Relaxed surfaces of Zn2AgInS4 (Pmn21)

Miller indices refer to the conventional cell with roughly a = 8.0 Å, b = 6.9 Å, c = 6.5 Å. A slab's termination, or an adsorbate's site, needn't be the most stable one. Unless it was free, the lattice is the bulk crystal's, which may come from another functional.

A (110) slab with O added as an adsorbate (4 Ag, 4 In, 1 O, 16 S and 8 Zn atoms), relaxed in r2SCAN with the first 20 atoms held:
33
Lattice="6.5034 0 0 0 10.4413 0 0 0 23.9569" pbc="T T F"
S 0.638 2.254 5.91
S 4.198 10.245 6.241
Ag 3.012 1.954 6.464
Zn 6.271 0.406 6.835
S 0.965 6.102 7.265
In 0.105 3.826 7.685
S 4.09 3.796 7.853
Zn 3.077 5.82 7.977
S 0.816 9.571 8.438
In 3.298 9.706 8.428
Zn 0.064 7.41 8.959
S 4.225 7.462 8.998
Zn 3.33 2.959 9.926
S 0.982 3.112 9.907
Ag 0.002 0.779 10.201
S 3.975 0.75 10.333
S 0.723 6.721 11.124
Ag 3.253 6.692 11.256
S 4.233 4.359 11.55
Zn 0.079 4.512 11.531
S 0.977 0.02 12.475
Zn 3.315 0.093 12.518
In 0.01 8.218 13.016
S 4.028 8.351 12.971
Zn 6.333 1.649 13.513
S 0.857 3.68 13.61
In 3.378 3.683 13.78
S 4.216 1.398 14.212
Zn 3.36 7.23 14.856
Ag 6.413 5.541 14.965
S 0.501 7.865 15.434
S 3.964 5.224 15.569
O 2.032 8.297 15.661

A (110) slab with O added as an adsorbate (4 Ag, 4 In, 1 O, 16 S and 8 Zn atoms), relaxed in r2SCAN with the first 20 atoms held:
33
Lattice="6.5034 0 0 0 10.4413 0 0 0 23.9569" pbc="T T F"
S 0.638 2.254 5.91
S 4.198 10.245 6.241
Ag 3.012 1.954 6.464
Zn 6.271 0.406 6.835
S 0.965 6.102 7.265
In 0.105 3.826 7.685
S 4.09 3.796 7.853
Zn 3.077 5.82 7.977
S 0.816 9.571 8.438
In 3.298 9.706 8.428
Zn 0.064 7.41 8.959
S 4.225 7.462 8.998
Zn 3.33 2.959 9.926
S 0.982 3.112 9.907
Ag 0.002 0.779 10.201
S 3.975 0.75 10.333
S 0.723 6.721 11.124
Ag 3.253 6.692 11.256
S 4.233 4.359 11.55
Zn 0.079 4.512 11.531
Zn 3.092 0.081 12.442
S 0.736 0.065 12.511
In 6.37 8.21 12.956
S 3.883 8.372 13.03
O 1.263 3.881 13.063
Zn 5.995 1.473 13.769
In 3.318 3.688 13.753
S 3.797 1.322 14.255
S 0.367 3.436 14.439
Zn 2.775 7.091 14.597
Ag 5.903 5.657 15.236
S 0.699 7.714 15.179
S 3.505 5.233 15.607

A (110) slab with O added as an adsorbate (4 Ag, 4 In, 1 O, 16 S and 8 Zn atoms), relaxed in r2SCAN with the first 20 atoms held:
33
Lattice="6.5034 0 0 0 10.4413 0 0 0 23.9569" pbc="T T F"
S 0.638 2.254 5.91
S 4.198 10.245 6.241
Ag 3.012 1.954 6.464
Zn 6.271 0.406 6.835
S 0.965 6.102 7.265
In 0.105 3.826 7.685
S 4.09 3.796 7.853
Zn 3.077 5.82 7.977
S 0.816 9.571 8.438
In 3.298 9.706 8.428
Zn 0.064 7.41 8.959
S 4.225 7.462 8.998
Zn 3.33 2.959 9.926
S 0.982 3.112 9.907
Ag 0.002 0.779 10.201
S 3.975 0.75 10.333
S 0.723 6.721 11.124
Ag 3.253 6.692 11.256
S 4.233 4.359 11.55
Zn 0.079 4.512 11.531
S 1.008 10.434 12.432
Zn 3.347 0.035 12.484
S 4.141 8.346 12.964
In 0.12 8.191 13.062
Zn 6.318 1.581 13.467
S 0.795 3.619 13.565
In 3.298 3.519 13.703
S 4.225 1.304 14.211
Zn 3.23 7.38 14.825
Ag 6.485 5.455 15.014
S 1.059 7.713 15.237
O 3.187 4.566 15.456
S 4.263 5.73 15.948

A (110) slab with O added as an adsorbate (4 Ag, 4 In, 1 O, 16 S and 8 Zn atoms), relaxed in r2SCAN with the first 20 atoms held:
33
Lattice="6.5034 0 0 0 10.4413 0 0 0 23.9569" pbc="T T F"
S 0.638 2.254 5.91
S 4.198 10.245 6.241
Ag 3.012 1.954 6.464
Zn 6.271 0.406 6.835
S 0.965 6.102 7.265
In 0.105 3.826 7.685
S 4.09 3.796 7.853
Zn 3.077 5.82 7.977
S 0.816 9.571 8.438
In 3.298 9.706 8.428
Zn 0.064 7.41 8.959
S 4.225 7.462 8.998
Zn 3.33 2.959 9.926
S 0.982 3.112 9.907
Ag 0.002 0.779 10.201
S 3.975 0.75 10.333
S 0.723 6.721 11.124
Ag 3.253 6.692 11.256
S 4.233 4.359 11.55
Zn 0.079 4.512 11.531
S 1.131 10.409 12.395
Zn 3.451 10.382 12.43
In 0.093 8.226 13.033
S 4.111 8.281 13.035
Zn 0.033 1.674 13.319
O 4.721 1.055 13.474
S 0.753 3.769 13.636
In 3.305 3.852 13.863
Zn 2.997 7.234 14.748
S 3.953 1.709 14.848
Ag 6.217 5.627 15.059
S 0.902 7.786 15.269
S 3.846 5.406 15.667

A (110) slab with S added as an adsorbate (4 Ag, 4 In, 17 S and 8 Zn atoms), relaxed in r2SCAN with the first 20 atoms held:
33
Lattice="6.5034 0 0 0 10.4413 0 0 0 23.9569" pbc="T T F"
S 0.638 2.254 5.91
S 4.198 10.245 6.241
Ag 3.012 1.954 6.464
Zn 6.271 0.406 6.835
S 0.965 6.102 7.265
In 0.105 3.826 7.685
S 4.09 3.796 7.853
Zn 3.077 5.82 7.977
S 0.816 9.571 8.438
In 3.298 9.706 8.428
Zn 0.064 7.41 8.959
S 4.225 7.462 8.998
Zn 3.33 2.959 9.926
S 0.982 3.112 9.907
Ag 0.002 0.779 10.201
S 3.975 0.75 10.333
S 0.723 6.721 11.124
Ag 3.253 6.692 11.256
S 4.233 4.359 11.55
Zn 0.079 4.512 11.531
S 0.957 0.028 12.404
Zn 3.293 10.414 12.43
In 0.094 8.23 13.046
S 4.11 8.331 13.02
S 0.837 3.705 13.602
In 3.347 3.768 13.795
Zn 0.288 1.51 13.989
S 3.601 1.33 14.348
Zn 3.068 7.118 14.673
Ag 6.337 5.557 15.021
S 0.993 7.72 15.241
S 5.268 0.958 15.527
S 3.957 5.27 15.59

A (110) slab with S added as an adsorbate (4 Ag, 4 In, 17 S and 8 Zn atoms), relaxed in r2SCAN with the first 20 atoms held:
33
Lattice="6.5034 0 0 0 10.4413 0 0 0 23.9569" pbc="T T F"
S 0.638 2.254 5.91
S 4.198 10.245 6.241
Ag 3.012 1.954 6.464
Zn 6.271 0.406 6.835
S 0.965 6.102 7.265
In 0.105 3.826 7.685
S 4.09 3.796 7.853
Zn 3.077 5.82 7.977
S 0.816 9.571 8.438
In 3.298 9.706 8.428
Zn 0.064 7.41 8.959
S 4.225 7.462 8.998
Zn 3.33 2.959 9.926
S 0.982 3.112 9.907
Ag 0.002 0.779 10.201
S 3.975 0.75 10.333
S 0.723 6.721 11.124
Ag 3.253 6.692 11.256
S 4.233 4.359 11.55
Zn 0.079 4.512 11.531
S 1.03 0.011 12.408
Zn 3.366 0.029 12.472
S 4.19 8.338 12.936
In 0.173 8.211 13.062
Zn 6.329 1.589 13.453
S 0.785 3.635 13.57
In 3.329 3.557 13.745
S 4.237 1.293 14.181
Zn 3.309 7.541 14.877
Ag 0.42 5.522 15.2
S 1.142 7.925 15.271
S 3.161 4.594 15.975
S 4.571 6.129 16.103

A (110) slab with S added as an adsorbate (4 Ag, 4 In, 17 S and 8 Zn atoms), relaxed in r2SCAN with the first 20 atoms held:
33
Lattice="6.5034 0 0 0 10.4413 0 0 0 23.9569" pbc="T T F"
S 0.638 2.254 5.91
S 4.198 10.245 6.241
Ag 3.012 1.954 6.464
Zn 6.271 0.406 6.835
S 0.965 6.102 7.265
In 0.105 3.826 7.685
S 4.09 3.796 7.853
Zn 3.077 5.82 7.977
S 0.816 9.571 8.438
In 3.298 9.706 8.428
Zn 0.064 7.41 8.959
S 4.225 7.462 8.998
Zn 3.33 2.959 9.926
S 0.982 3.112 9.907
Ag 0.002 0.779 10.201
S 3.975 0.75 10.333
S 0.723 6.721 11.124
Ag 3.253 6.692 11.256
S 4.233 4.359 11.55
Zn 0.079 4.512 11.531
S 0.971 0.002 12.468
Zn 3.313 0.065 12.503
In 0.063 8.184 13.046
S 4.076 8.336 13.022
Zn 6.345 1.658 13.491
S 0.813 3.704 13.605
In 3.318 3.608 13.744
S 4.223 1.368 14.199
Zn 2.999 7.154 14.65
S 0.905 7.626 15.233
S 3.962 5.241 15.538
Ag 0.418 5.187 15.784
S 2.583 4.508 16.921

A (110) slab (4 Ag, 4 In, 16 S and 8 Zn atoms), relaxed in r2SCAN with the first 20 atoms held:
32
Lattice="6.5034 0 0 0 10.4413 0 0 0 23.9569" pbc="T T F"
S 0.638 2.254 5.91
S 4.198 10.245 6.241
Ag 3.012 1.954 6.464
Zn 6.271 0.406 6.835
S 0.965 6.102 7.265
In 0.105 3.826 7.685
S 4.09 3.796 7.853
Zn 3.077 5.82 7.977
S 0.816 9.571 8.438
In 3.298 9.706 8.428
Zn 0.064 7.41 8.959
S 4.225 7.462 8.998
Zn 3.33 2.959 9.926
S 0.982 3.112 9.907
Ag 0.002 0.779 10.201
S 3.975 0.75 10.333
S 0.723 6.721 11.124
Ag 3.253 6.692 11.256
S 4.233 4.359 11.55
Zn 0.079 4.512 11.531
S 0.974 0.006 12.458
Zn 3.317 0.058 12.497
In 0.045 8.205 13.028
S 4.067 8.34 13.022
Zn 6.334 1.649 13.479
S 0.839 3.675 13.604
In 3.358 3.647 13.773
S 4.221 1.371 14.189
Zn 3.014 7.064 14.624
Ag 6.265 5.517 14.988
S 0.943 7.67 15.218
S 3.892 5.219 15.547
